Relaxed structures: P63/mmc WSe2(0001) on R-3m SrNiF6(11-20)

9 cells of WSe2(0001) on 3 of SrNiF6(11-20), with [4-510] along [2-201]; the film is strained by −1.3% and −3.9% in the plane and +1.7% along its normal. The learned potential PET-MAD placed the film on the substrate, for up to three pairs of terminations. DFT then relaxed up to 6 Å on each side of the interface, with the rest of the substrate held and the rest of the film rigid, and the same atoms of each slab alone.

The interface (108 F, 18 Ni, 72 Se, 18 Sr and 36 W atoms), relaxed in r2SCAN+rVV10:
252
Lattice="-6.1036 5.8058 0 -7.7654 -5.8058 0 0 0 60.48" pbc="T T F"
F -12.665 -0.678 7.18
F -8.042 -0.678 7.18
F -3.419 -0.678 7.18
F -10.482 0.705 7.163
F -5.859 0.705 7.163
F -1.236 0.705 7.163
F -10.744 -1.579 8.336
F -6.121 -1.579 8.336
F -7.602 4.227 8.336
F -6.271 -4.211 8.362
Ni -11.56 0.008 8.366
Ni -6.937 0.008 8.366
Ni -2.314 0.008 8.366
F -7.752 1.595 8.362
F -3.129 1.595 8.362
Sr -8.509 -2.894 8.57
Sr -3.886 -2.894 8.57
Sr -5.367 2.912 8.57
F -12.645 -0.635 9.648
F -8.022 -0.635 9.648
F -3.399 -0.635 9.648
F -10.448 0.639 9.632
F -5.825 0.639 9.632
F -1.202 0.639 9.632
F -7.32 -3.506 10.786
F -9.708 -2.28 10.778
F -5.085 -2.28 10.778
F -8.801 2.3 10.786
F -4.178 2.3 10.786
F -6.566 3.526 10.778
Ni -10.819 -2.899 12.017
Ni -6.196 -2.899 12.017
F -11.565 -1.291 12.014
F -6.942 -1.291 12.014
F -2.319 -1.291 12.014
Sr -9.252 0.003 11.975
Sr -4.629 0.003 11.975
Sr -0.006 0.003 11.975
F -11.552 1.299 12
F -6.929 1.299 12
F -2.306 1.299 12
Ni -7.677 2.907 12.017
F -7.328 -3.509 13.237
F -9.683 -2.296 13.237
F -5.06 -2.296 13.237
F -8.809 2.296 13.237
F -4.186 2.296 13.237
F -6.541 3.51 13.237
F -12.691 -0.607 14.303
F -8.069 -0.607 14.303
F -3.446 -0.607 14.303
F -10.424 0.607 14.303
F -5.801 0.607 14.303
F -1.177 0.607 14.303
F -6.189 -4.187 15.531
Sr -8.506 -2.903 15.531
Sr -3.883 -2.903 15.531
F -10.822 -1.618 15.531
F -6.199 -1.619 15.531
Ni -11.557 0 15.531
Ni -6.935 0 15.531
Ni -2.312 0 15.531
F -7.67 1.619 15.531
F -3.047 1.619 15.531
Sr -5.363 2.903 15.531
F -7.68 4.187 15.531
F -12.691 -0.607 16.758
F -8.069 -0.607 16.758
F -3.446 -0.607 16.758
F -10.424 0.607 16.758
F -5.801 0.607 16.758
F -1.177 0.607 16.758
F -7.328 -3.509 17.824
F -9.683 -2.296 17.824
F -5.06 -2.296 17.824
F -8.809 2.296 17.824
F -4.186 2.296 17.824
F -6.541 3.51 17.824
Ni -6.194 -2.903 19.052
F -11.553 -1.284 19.052
F -6.93 -1.284 19.052
F -2.307 -1.284 19.052
Sr -9.246 0 19.052
Sr -4.623 0 19.052
Sr 0 0 19.052
F -11.562 1.284 19.052
F -6.939 1.284 19.052
F -2.316 1.284 19.052
Ni -7.675 2.903 19.052
Ni -3.052 2.903 19.052
F -7.328 -3.509 20.279
F -9.683 -2.296 20.279
F -5.06 -2.296 20.279
F -8.809 2.296 20.279
F -4.186 2.296 20.279
F -6.541 3.51 20.279
F -12.691 -0.607 21.345
F -8.069 -0.607 21.345
F -3.446 -0.607 21.345
F -10.424 0.607 21.345
F -5.801 0.607 21.345
F -1.177 0.607 21.345
F -6.205 -4.193 22.583
Sr -8.508 -2.9 22.558
F -10.81 -1.611 22.582
F -6.187 -1.614 22.58
Ni -11.559 0.001 22.567
Ni -6.933 -0.001 22.566
Ni -2.311 0 22.565
F -7.68 1.611 22.58
F -3.061 1.611 22.576
Sr -9.986 2.901 22.556
Sr -5.362 2.902 22.557
F -7.664 4.195 22.576
F -12.684 -0.627 23.802
F -8.056 -0.63 23.806
F -3.427 -0.636 23.806
F -10.44 0.633 23.808
F -5.807 0.625 23.8
F -1.192 0.634 23.806
F -6.575 3.545 24.948
F -7.31 -3.521 24.979
F -5.092 -2.288 24.961
F -9.736 -2.246 24.976
F -4.135 2.245 24.957
F -8.763 2.266 24.957
Sr -9.251 0.007 25.919
Sr -4.606 -0.015 25.911
Sr -0.009 0.007 25.912
Ni -6.197 -2.894 26.232
F -11.691 -1.319 26.241
F -6.828 1.298 26.219
Ni -7.654 2.889 26.212
Ni -3.069 2.91 26.23
F -6.987 -1.282 26.257
F -2.38 -1.316 26.269
F -11.513 1.294 26.274
F -2.207 1.33 26.274
F -5.073 -2.214 27.432
F -8.733 2.155 27.423
F -4.15 2.163 27.431
F -6.555 3.587 27.417
F -7.307 -3.546 27.458
F -9.783 -2.139 27.453
Se -9.058 -3.385 29.963
Se -6.482 -1.437 29.965
Se -9.37 -0.143 29.963
Se -3.888 0.492 29.965
Se -12.263 1.139 29.97
Se -6.78 1.787 29.958
Se -9.686 3.084 29.969
Se -4.197 3.734 29.959
Se -7.091 5.023 29.971
W -7.994 -4.882 31.674
W -5.413 -2.946 31.665
W -8.31 -1.667 31.661
W -2.822 -1.018 31.67
W -11.203 -0.372 31.67
W -5.724 0.274 31.667
W -8.614 1.574 31.662
W -3.133 2.217 31.656
W -6.027 3.5 31.66
Se -9.069 -3.372 33.363
Se -6.479 -1.437 33.362
Se -9.366 -0.145 33.358
Se -3.886 0.502 33.358
Se -12.263 1.145 33.368
Se -6.783 1.791 33.362
Se -9.683 3.079 33.366
Se -4.196 3.722 33.361
Se -7.09 5.012 33.364
Se -7.209 -3.112 36.753
Se -10.106 -1.822 36.753
Se -4.62 -1.177 36.753
Se -13.003 -0.532 36.753
Se -7.518 0.113 36.753
Se -2.032 0.758 36.753
Se -10.415 1.403 36.753
Se -4.929 2.049 36.753
Se -7.826 3.339 36.753
W -7.963 -4.825 38.45
W -5.374 -2.889 38.45
W -8.272 -1.599 38.45
W -2.786 -0.954 38.45
W -11.169 -0.309 38.45
W -5.683 0.336 38.45
W -8.581 1.626 38.45
W -3.095 2.271 38.45
W -5.992 3.561 38.45
Se -7.208 -3.112 40.148
Se -10.105 -1.821 40.148
Se -4.62 -1.176 40.148
Se -13.003 -0.531 40.148
Se -7.517 0.114 40.148
Se -2.031 0.759 40.148
Se -10.414 1.404 40.148
Se -4.928 2.049 40.148
Se -7.826 3.339 40.148
Se -7.964 -4.832 43.412
Se -5.376 -2.897 43.412
Se -8.273 -1.607 43.412
Se -2.787 -0.962 43.412
Se -11.171 -0.317 43.412
Se -5.685 0.328 43.412
Se -8.582 1.619 43.412
Se -3.096 2.264 43.412
Se -5.994 3.554 43.412
W -7.211 -3.12 45.109
W -10.108 -1.83 45.109
W -4.622 -1.185 45.109
W -13.005 -0.54 45.109
W -7.52 0.105 45.109
W -2.034 0.751 45.109
W -10.417 1.396 45.109
W -4.931 2.041 45.109
W -7.828 3.331 45.109
Se -7.964 -4.833 46.806
Se -5.376 -2.897 46.806
Se -8.273 -1.607 46.806
Se -2.787 -0.962 46.806
Se -11.17 -0.317 46.806
Se -5.684 0.328 46.806
Se -8.582 1.618 46.806
Se -3.096 2.263 46.806
Se -5.993 3.553 46.806
Se -7.2 -3.116 50.131
Se -10.098 -1.826 50.131
Se -4.612 -1.181 50.131
Se -12.995 -0.536 50.131
Se -7.509 0.11 50.131
Se -2.024 0.755 50.131
Se -10.407 1.4 50.131
Se -4.921 2.045 50.131
Se -7.818 3.335 50.131
W -7.954 -4.827 51.825
W -5.365 -2.892 51.825
W -8.263 -1.601 51.825
W -2.777 -0.956 51.825
W -11.16 -0.311 51.825
W -5.674 0.334 51.825
W -8.572 1.624 51.825
W -3.086 2.269 51.825
W -5.983 3.559 51.825
Se -7.196 -3.114 53.523
Se -10.093 -1.824 53.523
Se -4.607 -1.178 53.523
Se -12.991 -0.533 53.523
Se -7.505 0.112 53.523
Se -2.019 0.757 53.523
Se -10.402 1.402 53.523
Se -4.916 2.047 53.523
Se -7.814 3.337 53.523

The strained slab of P63/mmc WSe2(0001) alone (72 Se and 36 W atoms), relaxed in r2SCAN+rVV10:
108
Lattice="-6.1036 5.8058 0 -7.7654 -5.8058 0 0 0 38.4" pbc="T T F"
Se -9.064 -3.35 7.439
Se -6.476 -1.415 7.439
Se -9.373 -0.125 7.439
Se -3.887 0.52 7.439
Se -12.27 1.165 7.439
Se -6.785 1.81 7.439
Se -9.682 3.101 7.439
Se -4.196 3.746 7.439
Se -7.093 5.036 7.439
W -8 -4.863 9.135
W -5.411 -2.928 9.135
W -8.309 -1.638 9.135
W -2.823 -0.993 9.135
W -11.206 -0.348 9.134
W -5.72 0.297 9.135
W -8.618 1.588 9.135
W -3.132 2.233 9.135
W -6.029 3.523 9.135
Se -9.064 -3.35 10.829
Se -6.475 -1.415 10.829
Se -9.373 -0.125 10.829
Se -3.887 0.52 10.829
Se -12.27 1.165 10.829
Se -6.784 1.81 10.829
Se -9.681 3.101 10.829
Se -4.196 3.746 10.829
Se -7.093 5.036 10.829
Se -7.218 -3.122 14.127
Se -10.116 -1.832 14.127
Se -4.63 -1.187 14.127
Se -13.013 -0.542 14.127
Se -7.527 0.103 14.127
Se -2.042 0.748 14.127
Se -10.425 1.393 14.127
Se -4.939 2.038 14.127
Se -7.836 3.329 14.127
W -7.973 -4.835 15.824
W -5.384 -2.9 15.824
W -8.281 -1.609 15.824
W -2.796 -0.964 15.824
W -11.179 -0.319 15.824
W -5.693 0.326 15.824
W -8.59 1.616 15.824
W -3.105 2.261 15.824
W -6.002 3.551 15.824
Se -7.218 -3.122 17.522
Se -10.115 -1.831 17.522
Se -4.629 -1.186 17.522
Se -13.012 -0.541 17.522
Se -7.527 0.104 17.522
Se -2.041 0.749 17.522
Se -10.424 1.394 17.522
Se -4.938 2.039 17.522
Se -7.835 3.329 17.522
Se -7.974 -4.842 20.786
Se -5.386 -2.907 20.786
Se -8.283 -1.617 20.786
Se -2.797 -0.972 20.786
Se -11.18 -0.327 20.786
Se -5.694 0.318 20.786
Se -8.592 1.609 20.786
Se -3.106 2.254 20.786
Se -6.003 3.544 20.786
W -7.221 -3.13 22.483
W -10.118 -1.84 22.483
W -4.632 -1.195 22.483
W -13.015 -0.55 22.483
W -7.529 0.095 22.483
W -2.044 0.74 22.483
W -10.427 1.385 22.483
W -4.941 2.03 22.483
W -7.838 3.321 22.483
Se -7.974 -4.843 24.18
Se -5.385 -2.907 24.18
Se -8.283 -1.617 24.18
Se -2.797 -0.972 24.18
Se -11.18 -0.327 24.18
Se -5.694 0.318 24.18
Se -8.592 1.608 24.18
Se -3.106 2.253 24.18
Se -6.003 3.543 24.18
Se -7.21 -3.126 27.505
Se -10.108 -1.836 27.505
Se -4.622 -1.191 27.505
Se -13.005 -0.546 27.505
Se -7.519 0.099 27.505
Se -2.033 0.745 27.505
Se -10.417 1.39 27.505
Se -4.931 2.035 27.505
Se -7.828 3.325 27.505
W -7.964 -4.837 29.199
W -5.375 -2.902 29.199
W -8.273 -1.611 29.199
W -2.787 -0.966 29.199
W -11.17 -0.321 29.199
W -5.684 0.324 29.199
W -8.581 1.614 29.199
W -3.096 2.259 29.199
W -5.993 3.549 29.199
Se -7.206 -3.124 30.897
Se -10.103 -1.834 30.897
Se -4.617 -1.189 30.897
Se -13 -0.543 30.897
Se -7.515 0.102 30.897
Se -2.029 0.747 30.897
Se -10.412 1.392 30.897
Se -4.926 2.037 30.897
Se -7.823 3.327 30.897
